Relaxed surfaces of GaInS2 (R3m)

Miller indices refer to the conventional cell with roughly a = 3.7 Å, c = 24.3 Å. A slab's termination, or an adsorbate's site, needn't be the most stable one. Unless it was free, the lattice is the bulk crystal's, which may come from another functional.

A (0001) slab (2 Ga, 2 In and 4 S atoms), relaxed in r2SCAN with the first 4 atoms held:
8
Lattice="3.732 0 0 -1.866 3.232 0 0 0 27.4982" pbc="T T F"
In 1.866 1.077 10.802
S 0 0 12.058
S 0 2.155 15.44
Ga 0 0 16.445
S 0 0 7.163
Ga 1.866 1.077 8.174
In 0 0 19.072
S 0 2.155 20.323

A (11-20) slab (7 Ga, 7 In and 14 S atoms), relaxed in r2SCAN:
28
Lattice="6.464 0 0 2.1547 8.2697 0 0 0 25.5359" pbc="T T F"
S 2.23 3.678 6.734
In 6.706 2.506 7.276
S 4.26 7.112 7.398
Ga 2.384 8.185 7.693
In 3.199 2.693 8.812
S 5.385 3.917 8.842
Ga 3.144 0.057 9.047
S 7.422 7.235 9.201
S 2.157 3.945 10.786
In 6.424 2.761 10.859
Ga 6.407 0.116 10.968
S 4.243 7.403 10.978
Ga 3.156 0.181 12.768
In 3.189 2.798 12.768
S 5.383 4.015 12.768
S 7.454 7.39 12.768
Ga 6.407 0.116 14.568
S 4.243 7.403 14.558
In 6.424 2.761 14.677
S 2.157 3.945 14.75
S 7.422 7.235 16.335
Ga 3.144 0.057 16.489
In 3.199 2.693 16.724
S 5.385 3.917 16.694
Ga 2.384 8.185 17.842
S 4.26 7.112 18.138
In 6.706 2.506 18.26
S 2.23 3.678 18.802

A (0 1 -1 11) slab (7 Ga, 7 In and 14 S atoms), relaxed in r2SCAN with the first 12 atoms held:
28
Lattice="3.732 0 0 1.866 14.4508 0 0 0 27.5967" pbc="T T F"
S 3.732 3.601 10.869
Ga 1.866 5.06 11.077
In 3.732 9.214 11.382
S 1.866 0.951 12.719
Ga 3.732 2.409 12.926
S 1.866 9.049 13.028
In 1.866 6.563 13.231
S 1.866 12.751 14.568
Ga 3.732 14.21 14.776
S 3.732 6.399 14.878
In 3.732 3.913 15.081
S 1.866 3.748 16.728
S 3.732 8.627 7.142
Ga 1.866 9.905 7.843
S 1.866 14.1 8.106
In 1.866 1.543 8.272
S 1.866 6.139 8.988
Ga 3.732 7.557 9.295
In 1.866 12.092 9.394
S 3.732 11.73 11.002
S 3.732 10.223 16.608
Ga 1.866 11.619 16.631
In 1.866 1.205 17.027
S 3.732 1.011 18.696
In 1.866 12.931 18.841
Ga 3.732 9.892 19.043
S 1.866 8.747 19.496
S 3.732 11.987 20.187

A (01-18) slab (7 Ga, 7 In and 14 S atoms), relaxed in r2SCAN with the first 12 atoms held:
28
Lattice="3.732 0 0 0 11.9444 0 0 0 29.4185" pbc="T T F"
In 0 9.114 11.645
S 0 3.49 12.008
Ga 1.866 4.963 11.987
S 1.866 9.206 13.298
In 1.866 6.782 13.883
S 1.866 1.158 14.246
Ga 0 2.631 14.225
S 0 6.874 15.536
In 0 4.45 16.121
Ga 1.866 0.299 16.463
S 0 10.77 16.484
S 1.866 4.542 17.773
In 0 3.329 7.478
S 0 7.863 7.544
S 1.866 1.457 7.647
Ga 1.866 9.2 8.083
In 1.866 11.601 9.224
S 1.866 5.696 9.762
Ga 0 7.162 9.836
S 0 11.542 10.876
In 1.866 2.08 18.456
Ga 0 9.967 18.686
S 1.866 8.594 18.904
S 0 2.141 20.137
In 0 11.618 20.672
Ga 1.866 8.642 21.353
S 0 7.59 21.992
S 1.866 10.894 22.145
